Relaxed structures: Pm-3m KMgF3(100) on Fm-3m CsF(100)

5 cells of KMgF3(100) on 4 of CsF(100), with [02-1] along [011]; the film is strained by −4.7% and −4.7% in the plane and +3.4% along its normal. The learned potential PET-MAD placed the film on the substrate, for up to three pairs of terminations. DFT then relaxed up to 6 Å on each side of the interface, with the rest of the substrate held and the rest of the film rigid, and the same atoms of each slab alone.

The interface (28 Cs, 103 F, 25 K and 25 Mg atoms), relaxed in r2SCAN+rVV10:
181
Lattice="8.4155 0 0 0 8.4155 0 0 0 53.76" pbc="T T F"
Cs 4.205 0.002 7.193
Cs 8.413 0.002 7.193
Cs 4.205 4.209 7.193
Cs 8.413 4.209 7.193
F 2.099 2.104 7.304
F 6.307 2.104 7.304
F 2.099 6.312 7.304
F 6.307 6.312 7.304
F 4.207 0.008 10.137
F 8.414 0.008 10.137
F 4.207 4.216 10.137
F 8.414 4.216 10.137
Cs 2.111 2.112 10.207
Cs 6.319 2.112 10.207
Cs 2.111 6.32 10.207
Cs 6.319 6.32 10.207
Cs 0 0 13.196
Cs 4.208 0 13.196
F 2.104 2.104 13.196
F 6.312 2.104 13.196
Cs 0 4.208 13.196
Cs 4.208 4.208 13.196
F 2.104 6.312 13.196
F 6.312 6.312 13.196
F 0 0 16.171
F 4.208 0 16.171
Cs 2.104 2.104 16.171
Cs 6.312 2.104 16.171
F 0 4.208 16.171
F 4.208 4.208 16.171
Cs 2.104 6.312 16.171
Cs 6.312 6.312 16.171
Cs 0 0 19.146
Cs 4.208 0 19.146
F 2.104 2.104 19.146
F 6.312 2.104 19.146
Cs 0 4.208 19.146
Cs 4.208 4.208 19.146
F 2.104 6.312 19.146
F 6.312 6.312 19.146
Cs 2.117 2.112 22.075
Cs 6.278 2.077 22.073
F 4.244 4.274 22.143
F 4.151 8.331 22.144
F 8.369 4.266 22.179
Cs 2.105 6.255 22.176
Cs 6.289 6.35 22.184
F 0.024 8.338 22.184
F 6.269 1.989 24.841
F 2.088 2.223 24.841
Cs 8.299 0.124 25.178
Cs 0.058 4.093 25.174
Cs 3.849 0.021 25.258
Cs 4.505 4.181 25.259
F 2.241 5.817 25.872
F 6.115 6.804 25.867
Mg 2.438 5.524 27.828
Mg 5.916 7.088 27.824
F 8.383 2.098 27.871
F 5.024 0.416 27.965
F 2.506 1.251 28.041
F 5.846 2.942 28.048
F 3.328 3.78 27.967
F 4.177 6.306 27.98
F 0.784 4.589 28.105
F 7.568 8.024 28.105
F 6.727 5.403 28.186
F 1.625 7.208 28.195
Mg 0.818 0.471 28.348
Mg 4.175 2.098 28.27
Mg 7.534 3.725 28.346
K 4.977 4.7 30.108
K 8.383 6.306 30.143
K 3.376 7.912 30.11
K 6.652 1.175 30.183
F 4.175 2.097 30.203
K 1.699 3.021 30.183
F 2.494 5.462 30.173
F 5.859 7.149 30.174
F 0.802 0.518 30.253
F 7.55 3.68 30.252
F 5.019 0.414 32.235
F 2.498 1.261 32.246
F 5.854 2.935 32.245
F 3.333 3.783 32.235
F 0.805 4.624 32.237
Mg 2.49 5.471 32.216
F 6.701 5.456 32.225
F 4.176 6.306 32.247
Mg 5.862 7.141 32.217
F 1.65 7.156 32.224
F 7.546 7.988 32.237
Mg 0.814 0.424 32.277
Mg 4.176 2.098 32.266
F 8.383 2.099 32.296
Mg 7.537 3.773 32.276
F 0.81 0.415 34.293
K 6.7 1.257 34.293
F 4.176 2.098 34.293
K 1.651 2.94 34.293
F 7.542 3.781 34.293
K 5.017 4.623 34.293
F 2.493 5.464 34.293
K 8.384 6.306 34.293
F 5.859 7.147 34.293
K 3.334 7.989 34.293
Mg 0.81 0.415 36.335
F 5.017 0.415 36.335
F 2.493 1.257 36.335
Mg 4.176 2.098 36.335
F 8.384 2.098 36.335
F 5.859 2.94 36.335
F 3.334 3.781 36.335
Mg 7.542 3.781 36.335
F 0.81 4.623 36.335
Mg 2.493 5.464 36.335
F 6.7 5.464 36.335
F 4.176 6.306 36.335
F 1.651 7.147 36.335
Mg 5.859 7.147 36.335
F 7.542 7.989 36.335
F 0.81 0.415 38.377
K 6.7 1.257 38.377
F 4.176 2.098 38.377
K 1.651 2.94 38.377
F 7.542 3.781 38.377
K 5.017 4.623 38.377
F 2.493 5.464 38.377
K 8.384 6.306 38.377
F 5.859 7.147 38.377
K 3.334 7.989 38.377
Mg 0.81 0.415 40.419
F 5.017 0.415 40.419
F 2.493 1.257 40.419
Mg 4.176 2.098 40.419
F 8.384 2.098 40.419
F 5.859 2.94 40.419
F 3.334 3.781 40.419
Mg 7.542 3.781 40.419
F 0.81 4.623 40.419
Mg 2.493 5.464 40.419
F 6.7 5.464 40.419
F 4.176 6.306 40.419
F 1.651 7.147 40.419
Mg 5.859 7.147 40.419
F 7.542 7.989 40.419
F 0.808 0.414 42.465
K 6.697 1.252 42.466
F 4.174 2.098 42.465
K 1.648 2.936 42.466
F 7.54 3.781 42.465
K 5.014 4.619 42.466
F 2.491 5.464 42.465
K 8.38 6.302 42.466
F 5.857 7.147 42.465
K 3.331 7.985 42.466
Mg 0.808 0.415 44.517
F 5.015 0.414 44.512
F 2.491 1.256 44.509
Mg 4.174 2.098 44.517
F 8.381 2.097 44.512
F 5.857 2.939 44.509
F 3.332 3.78 44.512
Mg 7.54 3.781 44.517
F 0.808 4.622 44.509
Mg 2.491 5.464 44.517
F 6.698 5.463 44.512
F 4.174 6.305 44.509
F 1.649 7.147 44.512
Mg 5.857 7.147 44.517
F 7.54 7.988 44.509
K 6.701 1.257 46.532
K 1.652 2.94 46.532
K 5.018 4.623 46.532
K 8.384 6.306 46.532
K 3.335 7.99 46.532
F 0.808 0.416 46.559
F 4.174 2.099 46.559
F 7.54 3.782 46.559
F 2.491 5.465 46.559
F 5.857 7.148 46.559

The strained slab of Pm-3m KMgF3(100) alone (75 F, 25 K and 25 Mg atoms), relaxed in r2SCAN+rVV10:
125
Lattice="8.4155 0 0 0 8.4155 0 0 0 32" pbc="T T F"
F 5.016 0.416 6.778
F 2.491 1.257 6.78
F 8.381 2.098 6.779
F 5.858 2.94 6.779
F 3.333 3.782 6.771
F 0.808 4.624 6.781
F 6.698 5.464 6.777
F 4.175 6.306 6.783
F 1.65 7.147 6.776
F 7.541 7.99 6.771
Mg 0.808 0.415 6.904
Mg 4.174 2.099 6.904
Mg 7.54 3.782 6.905
Mg 2.492 5.465 6.904
Mg 5.859 7.149 6.904
K 6.701 1.258 8.836
K 1.651 2.939 8.834
K 5.017 4.625 8.833
K 8.385 6.305 8.837
K 3.335 7.99 8.835
F 0.807 0.414 8.892
F 4.174 2.1 8.892
F 7.54 3.782 8.893
F 2.492 5.463 8.892
F 5.861 7.149 8.892
Mg 0.809 0.415 10.933
F 5.016 0.415 10.923
F 2.492 1.257 10.923
Mg 4.175 2.098 10.933
F 8.382 2.098 10.924
F 5.858 2.939 10.924
F 3.334 3.781 10.925
Mg 7.541 3.781 10.933
F 0.809 4.622 10.924
Mg 2.492 5.464 10.933
F 6.699 5.464 10.924
F 4.175 6.307 10.923
F 1.649 7.147 10.923
Mg 5.858 7.148 10.933
F 7.541 7.989 10.926
F 0.809 0.415 12.973
K 6.7 1.257 12.973
F 4.175 2.098 12.973
K 1.651 2.94 12.973
F 7.542 3.781 12.973
K 5.017 4.623 12.973
F 2.492 5.464 12.973
K 8.383 6.306 12.973
F 5.859 7.147 12.973
K 3.334 7.989 12.973
Mg 0.809 0.415 15.015
F 5.017 0.415 15.015
F 2.492 1.257 15.015
Mg 4.175 2.098 15.015
F 8.383 2.098 15.015
F 5.859 2.94 15.015
F 3.334 3.781 15.015
Mg 7.542 3.781 15.015
F 0.809 4.623 15.015
Mg 2.492 5.464 15.015
F 6.7 5.464 15.015
F 4.175 6.306 15.015
F 1.651 7.147 15.015
Mg 5.859 7.147 15.015
F 7.542 7.989 15.015
F 0.809 0.415 17.057
K 6.7 1.257 17.057
F 4.175 2.098 17.057
K 1.651 2.94 17.057
F 7.542 3.781 17.057
K 5.017 4.623 17.057
F 2.492 5.464 17.057
K 8.383 6.306 17.057
F 5.859 7.147 17.057
K 3.334 7.989 17.057
Mg 0.809 0.415 19.1
F 5.017 0.415 19.1
F 2.492 1.257 19.1
Mg 4.175 2.098 19.1
F 8.383 2.098 19.1
F 5.859 2.94 19.1
F 3.334 3.781 19.1
Mg 7.542 3.781 19.1
F 0.809 4.623 19.1
Mg 2.492 5.464 19.1
F 6.7 5.464 19.1
F 4.175 6.306 19.1
F 1.651 7.147 19.1
Mg 5.859 7.147 19.1
F 7.542 7.989 19.1
F 0.807 0.414 21.145
K 6.697 1.252 21.146
F 4.173 2.098 21.145
K 1.647 2.935 21.146
F 7.54 3.781 21.145
K 5.013 4.619 21.146
F 2.49 5.464 21.145
K 8.38 6.302 21.146
F 5.857 7.147 21.145
K 3.33 7.985 21.146
Mg 0.807 0.415 23.197
F 5.014 0.414 23.192
F 2.491 1.256 23.189
Mg 4.174 2.098 23.197
F 8.38 2.097 23.192
F 5.857 2.939 23.189
F 3.331 3.78 23.192
Mg 7.54 3.781 23.197
F 0.807 4.622 23.189
Mg 2.491 5.464 23.197
F 6.697 5.463 23.192
F 4.174 6.305 23.189
F 1.648 7.146 23.192
Mg 5.857 7.147 23.197
F 7.54 7.988 23.189
F 0.808 0.416 25.239
K 6.701 1.257 25.212
F 4.174 2.099 25.239
K 1.652 2.94 25.212
F 7.54 3.782 25.239
K 5.018 4.623 25.212
F 2.491 5.465 25.239
K 8.384 6.306 25.212
F 5.857 7.148 25.239
K 3.335 7.989 25.212

The interface (28 Cs, 103 F, 25 K and 25 Mg atoms), relaxed in r2SCAN+rVV10:
181
Lattice="8.4155 0 0 0 8.4155 0 0 0 53.76" pbc="T T F"
Cs 4.205 0.002 7.161
Cs 8.413 0.002 7.161
Cs 4.205 4.209 7.161
Cs 8.413 4.209 7.161
F 2.099 2.104 7.272
F 6.307 2.104 7.272
F 2.099 6.312 7.272
F 6.307 6.312 7.272
F 4.207 0.008 10.105
F 8.414 0.008 10.105
F 4.207 4.216 10.105
F 8.414 4.216 10.105
Cs 2.111 2.112 10.175
Cs 6.319 2.112 10.175
Cs 2.111 6.32 10.175
Cs 6.319 6.32 10.175
Cs 0 0 13.164
Cs 4.208 0 13.164
F 2.104 2.104 13.164
F 6.312 2.104 13.164
Cs 0 4.208 13.164
Cs 4.208 4.208 13.164
F 2.104 6.312 13.164
F 6.312 6.312 13.164
F 0 0 16.139
F 4.208 0 16.139
Cs 2.104 2.104 16.139
Cs 6.312 2.104 16.139
F 0 4.208 16.139
F 4.208 4.208 16.139
Cs 2.104 6.312 16.139
Cs 6.312 6.312 16.139
Cs 0 0 19.114
Cs 4.208 0 19.114
F 2.104 2.104 19.114
F 6.312 2.104 19.114
Cs 0 4.208 19.114
Cs 4.208 4.208 19.114
F 2.104 6.312 19.114
F 6.312 6.312 19.114
F 0.022 0.016 22.139
F 4.199 0.011 22.14
Cs 2.116 2.097 22.141
Cs 6.309 2.101 22.122
F 0.016 4.179 22.137
F 4.189 4.197 22.137
Cs 2.107 6.304 22.127
Cs 6.315 6.303 22.067
F 6.324 6.307 24.902
Cs 4.297 0.058 25.102
F 6.312 2.1 25.112
Cs 8.351 4.101 25.091
Cs 4.138 4.271 25.115
F 2.1 6.275 25.11
Cs 0.102 8.329 25.091
F 2.126 2.081 25.247
K 2.181 2.012 28.012
F 4.682 1.115 28.13
F 8.096 2.887 28.128
F 3.074 4.514 28.123
F 1.297 7.926 28.135
K 7.178 0.349 28.233
K 5.609 3.641 28.199
K 0.545 5.431 28.211
F 6.398 6.206 28.179
K 3.839 7.002 28.216
F 3.023 0.31 30.184
F 0.493 1.166 30.188
Mg 4.697 1.157 30.174
F 6.392 2.006 30.17
F 3.873 2.838 30.175
Mg 8.089 2.851 30.171
F 1.351 3.692 30.174
Mg 3.035 4.516 30.171
F 7.24 4.526 30.205
F 4.711 5.366 30.203
F 2.184 6.209 30.169
Mg 6.396 6.209 30.186
F 8.078 7.058 30.208
Mg 1.34 7.907 30.171
F 5.549 7.894 30.205
K 7.238 0.32 32.235
F 4.711 1.165 32.227
K 2.189 2.004 32.223
F 8.079 2.844 32.228
K 5.555 3.685 32.237
F 3.026 4.525 32.226
K 0.507 5.368 32.23
F 6.393 6.209 32.235
K 3.871 7.049 32.233
F 1.349 7.894 32.228
F 3.03 0.319 34.275
F 0.505 1.161 34.275
Mg 4.713 1.161 34.275
F 6.396 2.002 34.275
F 3.872 2.844 34.275
Mg 8.079 2.844 34.275
F 1.347 3.685 34.275
Mg 3.03 4.527 34.275
F 7.238 4.527 34.275
F 4.713 5.369 34.275
F 2.188 6.21 34.275
Mg 6.396 6.21 34.275
F 8.079 7.052 34.275
Mg 1.347 7.893 34.275
F 5.555 7.893 34.275
K 7.238 0.319 36.317
F 4.713 1.161 36.317
K 2.188 2.002 36.317
F 8.079 2.844 36.317
K 5.555 3.685 36.317
F 3.03 4.527 36.317
K 0.505 5.369 36.317
F 6.396 6.21 36.317
K 3.872 7.052 36.317
F 1.347 7.893 36.317
F 3.03 0.319 38.359
F 0.505 1.161 38.359
Mg 4.713 1.161 38.359
F 6.396 2.002 38.359
F 3.872 2.844 38.359
Mg 8.079 2.844 38.359
F 1.347 3.685 38.359
Mg 3.03 4.527 38.359
F 7.238 4.527 38.359
F 4.713 5.369 38.359
F 2.188 6.21 38.359
Mg 6.396 6.21 38.359
F 8.079 7.052 38.359
Mg 1.347 7.893 38.359
F 5.555 7.893 38.359
K 7.238 0.319 40.402
F 4.713 1.161 40.402
K 2.188 2.002 40.402
F 8.079 2.844 40.402
K 5.555 3.685 40.402
F 3.03 4.527 40.402
K 0.505 5.369 40.402
F 6.396 6.21 40.402
K 3.872 7.052 40.402
F 1.347 7.893 40.402
Mg 4.714 1.161 42.44
Mg 8.08 2.845 42.44
Mg 3.031 4.528 42.44
Mg 6.397 6.211 42.44
Mg 1.348 7.894 42.44
F 3.03 0.32 42.452
F 0.502 1.159 42.452
F 6.396 2.003 42.452
F 3.869 2.842 42.452
F 1.347 3.686 42.452
F 7.235 4.525 42.452
F 4.713 5.369 42.452
F 2.185 6.208 42.452
F 8.079 7.053 42.452
F 5.552 7.892 42.452
K 7.237 0.319 44.528
F 4.712 1.161 44.478
K 2.188 2.002 44.528
F 8.079 2.844 44.478
K 5.554 3.685 44.528
F 3.029 4.527 44.478
K 0.505 5.368 44.528
F 6.395 6.21 44.478
K 3.871 7.051 44.528
F 1.346 7.893 44.478
Mg 4.71 1.161 46.462
Mg 8.076 2.844 46.462
Mg 3.027 4.527 46.462
Mg 6.393 6.21 46.462
Mg 1.344 7.894 46.462
F 3.027 0.319 46.591
F 0.499 1.159 46.599
F 6.393 2.002 46.591
F 3.865 2.842 46.599
F 1.344 3.685 46.591
F 7.231 4.526 46.599
F 4.71 5.368 46.591
F 2.182 6.209 46.599
F 8.076 7.051 46.591
F 5.548 7.892 46.599

The strained slab of Pm-3m KMgF3(100) alone (75 F, 25 K and 25 Mg atoms), relaxed in r2SCAN+rVV10:
125
Lattice="8.4155 0 0 0 8.4155 0 0 0 32" pbc="T T F"
K 7.237 0.319 6.805
F 4.712 1.161 6.774
K 2.187 2.003 6.806
F 8.078 2.844 6.774
K 5.554 3.686 6.804
F 3.029 4.527 6.774
K 0.506 5.369 6.805
F 6.396 6.21 6.774
K 3.871 7.052 6.805
F 1.346 7.893 6.775
F 3.029 0.319 8.82
F 0.504 1.161 8.82
Mg 4.712 1.161 8.804
F 6.395 2.002 8.82
F 3.87 2.844 8.82
Mg 8.078 2.844 8.805
F 1.346 3.685 8.82
Mg 3.029 4.527 8.805
F 7.236 4.527 8.82
F 4.712 5.369 8.819
F 2.187 6.21 8.82
Mg 6.395 6.21 8.804
F 8.078 7.052 8.82
Mg 1.346 7.893 8.805
F 5.554 7.893 8.82
K 7.237 0.319 10.865
F 4.712 1.161 10.861
K 2.188 2.003 10.866
F 8.079 2.844 10.861
K 5.555 3.685 10.866
F 3.03 4.527 10.861
K 0.505 5.369 10.866
F 6.395 6.21 10.861
K 3.872 7.051 10.866
F 1.346 7.893 10.861
F 3.03 0.319 12.908
F 0.505 1.161 12.908
Mg 4.713 1.161 12.908
F 6.396 2.002 12.908
F 3.872 2.844 12.908
Mg 8.079 2.844 12.908
F 1.347 3.685 12.908
Mg 3.03 4.527 12.908
F 7.238 4.527 12.908
F 4.713 5.369 12.908
F 2.188 6.21 12.908
Mg 6.396 6.21 12.908
F 8.079 7.052 12.908
Mg 1.347 7.893 12.908
F 5.555 7.893 12.908
K 7.238 0.319 14.951
F 4.713 1.161 14.951
K 2.188 2.002 14.951
F 8.079 2.844 14.951
K 5.555 3.685 14.951
F 3.03 4.527 14.951
K 0.505 5.369 14.951
F 6.396 6.21 14.951
K 3.872 7.052 14.951
F 1.347 7.893 14.951
F 3.03 0.319 16.993
F 0.505 1.161 16.993
Mg 4.713 1.161 16.993
F 6.396 2.002 16.993
F 3.872 2.844 16.993
Mg 8.079 2.844 16.993
F 1.347 3.685 16.993
Mg 3.03 4.527 16.993
F 7.238 4.527 16.993
F 4.713 5.369 16.993
F 2.188 6.21 16.993
Mg 6.396 6.21 16.993
F 8.079 7.052 16.993
Mg 1.347 7.893 16.993
F 5.555 7.893 16.993
K 7.238 0.319 19.035
F 4.713 1.161 19.035
K 2.188 2.002 19.035
F 8.079 2.844 19.035
K 5.555 3.685 19.035
F 3.03 4.527 19.035
K 0.505 5.369 19.035
F 6.396 6.21 19.035
K 3.872 7.052 19.035
F 1.347 7.893 19.035
F 3.03 0.32 21.085
F 0.502 1.159 21.086
Mg 4.714 1.161 21.074
F 6.396 2.003 21.085
F 3.869 2.842 21.086
Mg 8.08 2.845 21.074
F 1.347 3.686 21.085
Mg 3.031 4.528 21.074
F 7.235 4.525 21.086
F 4.713 5.369 21.085
F 2.185 6.208 21.086
Mg 6.397 6.211 21.074
F 8.079 7.053 21.085
Mg 1.348 7.894 21.074
F 5.552 7.892 21.086
F 4.712 1.161 23.111
F 8.079 2.844 23.111
F 3.029 4.527 23.111
F 6.395 6.21 23.111
F 1.346 7.893 23.111
K 7.237 0.319 23.161
K 2.188 2.002 23.161
K 5.554 3.685 23.161
K 0.505 5.368 23.161
K 3.871 7.051 23.161
Mg 4.71 1.161 25.095
Mg 8.076 2.844 25.095
Mg 3.027 4.527 25.095
Mg 6.393 6.21 25.095
Mg 1.344 7.894 25.095
F 3.027 0.319 25.224
F 0.499 1.159 25.233
F 6.393 2.002 25.224
F 3.865 2.842 25.233
F 1.344 3.685 25.224
F 7.231 4.526 25.233
F 4.71 5.368 25.224
F 2.182 6.209 25.233
F 8.076 7.051 25.224
F 5.548 7.892 25.233
